Relaxed structures from a DFT study of atomic F adsorbed on Mo(110), with half a layer of O in threefold hollows (2×1)

They can include metastable forms and reference structures, such as a clean host or a free molecule. Learned potentials proposed many of the starting structures, and made any amorphous part.

A slab (FMo64O8), relaxed in rev-vdW-DF2 with the first 32 atoms held:
73
Lattice="10.9054 0 0 -3.6351 10.2817 0 0 0 25.0325" pbc="T T F"
Mo 0.909 1.286 5.006
Mo 3.635 1.286 5.006
Mo 6.361 1.286 5.006
Mo 9.088 1.286 5.006
Mo 0 3.856 5.006
Mo 2.727 3.856 5.006
Mo 5.453 3.856 5.006
Mo 8.179 3.856 5.006
Mo -0.909 6.426 5.006
Mo 1.817 6.426 5.006
Mo 4.544 6.426 5.006
Mo 7.27 6.426 5.006
Mo -1.817 8.997 5.006
Mo 0.909 8.997 5.006
Mo 3.635 8.997 5.006
Mo 6.361 8.997 5.006
Mo 0 0 7.232
Mo 2.727 0 7.232
Mo 5.453 0 7.232
Mo 8.179 0 7.232
Mo -0.909 2.57 7.232
Mo 1.817 2.57 7.232
Mo 4.544 2.57 7.232
Mo 7.27 2.57 7.232
Mo -1.817 5.141 7.232
Mo 0.909 5.141 7.232
Mo 3.635 5.141 7.232
Mo 6.361 5.141 7.232
Mo -2.727 7.711 7.232
Mo 0 7.711 7.232
Mo 2.727 7.711 7.232
Mo 5.453 7.711 7.232
Mo 3.612 1.299 9.433
Mo 9.065 1.305 9.444
Mo 2.713 3.874 9.449
Mo 8.157 3.871 9.434
Mo 1.794 6.441 9.446
Mo 7.253 6.44 9.434
Mo 6.34 9.011 9.434
Mo 0.899 1.296 9.492
Mo 6.35 1.298 9.499
Mo -0.008 3.864 9.496
Mo 5.448 3.863 9.496
Mo -0.919 6.426 9.482
Mo 4.534 6.437 9.494
Mo -1.824 9.004 9.488
Mo 0.899 9.012 9.464
Mo 3.617 9.007 9.514
Mo 10.778 0.085 11.645
Mo 4.442 2.61 11.649
Mo 9.878 2.669 11.649
Mo 8.985 5.244 11.634
Mo 8.072 7.813 11.632
Mo 2.69 0.007 11.684
Mo 5.298 0.132 11.681
Mo 7.282 2.548 11.705
Mo 1.825 2.565 11.706
Mo 0.907 5.127 11.706
Mo 6.381 5.112 11.703
Mo 3.525 5.275 11.653
Mo -0.029 7.703 11.699
Mo 2.651 7.728 11.683
Mo 5.471 7.693 11.69
Mo 4.547 10.255 11.701
O 1.281 0.942 12.828
O 6.795 0.934 12.845
O 0.393 3.496 12.833
O 5.828 3.485 12.824
O -0.502 6.054 12.846
O 4.981 6.059 12.837
O 4.093 8.623 12.835
O -1.431 8.66 12.826
F 1.46 8.609 13.184

A slab (FMo64O8), relaxed in vdW-DF2 with the first 32 atoms held:
73
Lattice="11.1831 0 0 -3.7277 10.5435 0 0 0 25.67" pbc="T T F"
Mo 0.932 1.318 5.134
Mo 3.727 1.318 5.134
Mo 6.523 1.318 5.134
Mo 9.319 1.318 5.134
Mo 0 3.954 5.134
Mo 2.796 3.954 5.134
Mo 5.592 3.954 5.134
Mo 8.387 3.954 5.134
Mo -0.932 6.59 5.134
Mo 1.864 6.59 5.134
Mo 4.66 6.59 5.134
Mo 7.456 6.59 5.134
Mo -1.864 9.226 5.134
Mo 0.932 9.226 5.134
Mo 3.727 9.226 5.134
Mo 6.523 9.226 5.134
Mo 0 0 7.417
Mo 2.796 0 7.417
Mo 5.592 0 7.417
Mo 8.387 0 7.417
Mo -0.932 2.636 7.417
Mo 1.864 2.636 7.417
Mo 4.66 2.636 7.417
Mo 7.456 2.636 7.417
Mo -1.864 5.272 7.417
Mo 0.932 5.272 7.417
Mo 3.727 5.272 7.417
Mo 6.523 5.272 7.417
Mo -2.796 7.907 7.417
Mo 0 7.907 7.417
Mo 2.796 7.907 7.417
Mo 5.592 7.907 7.417
Mo 0.927 1.329 9.734
Mo 3.703 1.331 9.67
Mo 6.515 1.333 9.743
Mo 9.296 1.34 9.686
Mo -0.004 3.962 9.741
Mo 2.786 3.974 9.696
Mo 5.591 3.961 9.74
Mo 8.366 3.97 9.673
Mo -0.937 6.592 9.727
Mo 1.84 6.603 9.684
Mo 4.652 6.602 9.737
Mo 7.438 6.605 9.675
Mo -1.868 9.233 9.729
Mo 0.925 9.244 9.709
Mo 6.502 9.241 9.674
Mo 3.712 9.235 9.76
Mo 11.033 0.082 11.943
Mo 10.116 2.737 11.948
Mo 9.194 5.369 11.932
Mo 8.262 8.008 11.928
Mo 5.402 0.157 11.986
Mo 1.892 2.616 12.01
Mo 7.492 2.602 12.011
Mo 4.549 2.652 11.955
Mo 0.944 5.242 12.01
Mo 6.561 5.228 12.007
Mo 3.593 5.432 11.953
Mo -0.019 7.876 11.991
Mo 2.708 7.902 11.986
Mo 5.634 7.875 11.991
Mo -0.958 10.538 11.982
Mo 4.683 10.502 12.005
O 1.306 0.95 13.125
O 6.977 0.951 13.144
O 0.402 3.57 13.132
O 5.961 3.56 13.119
O -0.526 6.19 13.143
O 5.113 6.199 13.137
O 4.205 8.829 13.127
O -1.467 8.864 13.118
F 1.525 8.879 13.505

A slab (FMo64O8), relaxed in RPBE with the first 32 atoms held:
73
Lattice="10.9969 0 0 -3.6656 10.3679 0 0 0 25.2425" pbc="T T F"
Mo 0.917 1.297 5.048
Mo 3.665 1.297 5.048
Mo 6.415 1.297 5.048
Mo 9.164 1.297 5.048
Mo 0 3.888 5.048
Mo 2.749 3.888 5.048
Mo 5.499 3.888 5.048
Mo 8.247 3.888 5.048
Mo -0.917 6.48 5.048
Mo 1.833 6.48 5.048
Mo 4.582 6.48 5.048
Mo 7.331 6.48 5.048
Mo -1.833 9.072 5.048
Mo 0.917 9.072 5.048
Mo 3.665 9.072 5.048
Mo 6.415 9.072 5.048
Mo 0 0 7.293
Mo 2.749 0 7.293
Mo 5.499 0 7.293
Mo 8.247 0 7.293
Mo -0.917 2.592 7.293
Mo 1.833 2.592 7.293
Mo 4.582 2.592 7.293
Mo 7.331 2.592 7.293
Mo -1.833 5.184 7.293
Mo 0.917 5.184 7.293
Mo 3.665 5.184 7.293
Mo 6.415 5.184 7.293
Mo -2.749 7.776 7.293
Mo 0 7.776 7.293
Mo 2.749 7.776 7.293
Mo 5.499 7.776 7.293
Mo 3.64 1.311 9.51
Mo 9.143 1.317 9.522
Mo 2.736 3.906 9.526
Mo 8.223 3.898 9.515
Mo 1.807 6.5 9.533
Mo 7.312 6.496 9.514
Mo 6.396 9.087 9.517
Mo 0.91 1.306 9.572
Mo 6.403 1.305 9.575
Mo -0.005 3.894 9.573
Mo 5.494 3.895 9.575
Mo -0.932 6.477 9.56
Mo 4.57 6.499 9.576
Mo -1.832 9.075 9.574
Mo 0.908 9.077 9.55
Mo 3.658 9.081 9.595
Mo 10.882 0.087 11.73
Mo 5.379 0.153 11.726
Mo 4.483 2.647 11.741
Mo 9.969 2.683 11.738
Mo 3.55 5.319 11.737
Mo 9.058 5.293 11.72
Mo 8.15 7.871 11.728
Mo 1.854 2.57 11.805
Mo 7.352 2.576 11.804
Mo 0.903 5.146 11.793
Mo 6.427 5.156 11.799
Mo -0.002 7.763 11.827
Mo 2.661 7.773 11.824
Mo 5.508 7.758 11.794
Mo 4.595 10.334 11.8
Mo -0.927 10.353 11.792
O 1.312 0.932 12.931
O 6.85 0.935 12.937
O 0.406 3.504 12.936
O 5.886 3.512 12.933
O -0.514 6.071 12.947
O 5.022 6.108 12.944
O -1.444 8.719 12.94
O 4.131 8.71 12.959
F 1.431 8.247 13.454
